Relaxed structures: Fm-3m Pb(100) on F-43m BAs(110)

4 cells of Pb(100) on 3 of BAs(110), with [001] along [001]; the film is strained by +2.2% and −3.7% in the plane and +1.5% along its normal. The learned potential PET-MAD placed the film on the substrate, for up to three pairs of terminations. DFT then relaxed up to 6 Å on each side of the interface, with the rest of the substrate held and the rest of the film rigid, and the same atoms of each slab alone.

The interface (As42B42Pb20), relaxed in r2SCAN+rVV10:
104
Lattice="0 4.7805 0 -10.1409 0 0 0 0 48" pbc="T T F"
As -6.764 1.116 6.659
As -3.384 1.116 6.659
As -0.003 1.116 6.659
B -8.454 2.119 7.185
B -5.073 2.119 7.185
B -1.693 2.119 7.185
As -8.451 3.611 8.5
As -5.071 3.611 8.5
As -1.69 3.611 8.5
B -6.762 4.776 8.485
B -3.381 4.776 8.485
B -0.001 4.776 8.485
As -10.138 1.188 10.186
As -6.758 1.188 10.186
As -3.378 1.188 10.186
B -8.448 2.383 10.203
B -5.068 2.383 10.203
B -1.688 2.383 10.203
B -6.761 0 11.878
B -3.38 0 11.878
B 0 0 11.878
As -8.451 3.585 11.878
As -5.07 3.585 11.878
As -1.69 3.585 11.878
As -6.761 1.195 13.568
As -3.38 1.195 13.568
As 0 1.195 13.568
B -8.451 2.39 13.568
B -5.07 2.39 13.568
B -1.69 2.39 13.568
B -6.761 0 15.258
B -3.38 0 15.258
B 0 0 15.258
As -8.451 3.585 15.258
As -5.07 3.585 15.258
As -1.69 3.585 15.258
As -6.761 1.195 16.949
As -3.38 1.195 16.949
As 0 1.195 16.949
B -8.451 2.39 16.949
B -5.07 2.39 16.949
B -1.69 2.39 16.949
B -6.761 0 18.639
B -3.38 0 18.639
B 0 0 18.639
As -8.451 3.585 18.639
As -5.07 3.585 18.639
As -1.69 3.585 18.639
As -6.761 1.195 20.329
As -3.38 1.195 20.329
As 0 1.195 20.329
B -8.451 2.39 20.329
B -5.07 2.39 20.329
B -1.69 2.39 20.329
B -6.761 0 22.019
B -3.38 0 22.019
B 0 0 22.019
As -8.451 3.585 22.019
As -5.07 3.585 22.019
As -1.69 3.585 22.019
As -6.761 1.195 23.709
As -3.38 1.195 23.709
As 0 1.195 23.709
B -8.451 2.39 23.709
B -5.07 2.39 23.709
B -1.69 2.39 23.709
As -8.457 3.577 25.401
As -5.071 3.588 25.402
As -1.684 3.577 25.401
B -6.76 4.775 25.39
B -3.381 4.774 25.39
B 0 4.768 25.407
As -6.76 1.202 27.073
As -3.382 1.202 27.073
B -8.453 2.357 27.059
B -5.071 2.398 27.099
B -1.689 2.357 27.059
As -0.001 1.156 27.154
B -6.797 0.013 28.722
B -3.345 0.013 28.722
B -0.001 4.571 28.743
As -8.39 3.497 28.786
As -1.752 3.497 28.786
As -5.071 3.672 28.778
Pb -7.334 1.484 30.68
Pb -2.812 1.486 30.68
Pb -0.002 4.693 31.374
Pb -5.073 3.634 31.64
Pb -0.01 2.075 33.71
Pb -7.687 4.235 33.782
Pb -2.465 4.239 33.781
Pb -5.08 1.579 34.014
Pb -7.613 1.737 36.301
Pb -2.542 1.737 36.301
Pb -5.078 4.127 36.301
Pb -0.007 4.127 36.301
Pb -5.076 1.736 38.9
Pb -0.006 1.736 38.9
Pb -7.612 4.126 38.9
Pb -2.541 4.126 38.9
Pb -7.608 1.735 41.306
Pb -2.538 1.735 41.306
Pb -5.073 4.125 41.306
Pb -0.003 4.125 41.306

The strained slab of Fm-3m Pb(100) alone (Pb20), relaxed in r2SCAN+rVV10:
20
Lattice="0 4.7805 0 -10.1409 0 0 0 0 23.04" pbc="T T F"
Pb -7.614 1.694 6.507
Pb -2.544 1.694 6.507
Pb -5.079 4.084 6.507
Pb -0.009 4.084 6.507
Pb -5.096 1.696 8.854
Pb -0.026 1.696 8.854
Pb -7.632 4.087 8.854
Pb -2.561 4.087 8.854
Pb -7.619 1.694 11.513
Pb -2.549 1.694 11.513
Pb -5.084 4.084 11.513
Pb -0.013 4.084 11.513
Pb -5.083 1.693 14.112
Pb -0.012 1.693 14.112
Pb -7.618 4.083 14.112
Pb -2.547 4.083 14.112
Pb -7.614 1.692 16.518
Pb -2.544 1.692 16.518
Pb -5.079 4.082 16.518
Pb -0.009 4.082 16.518
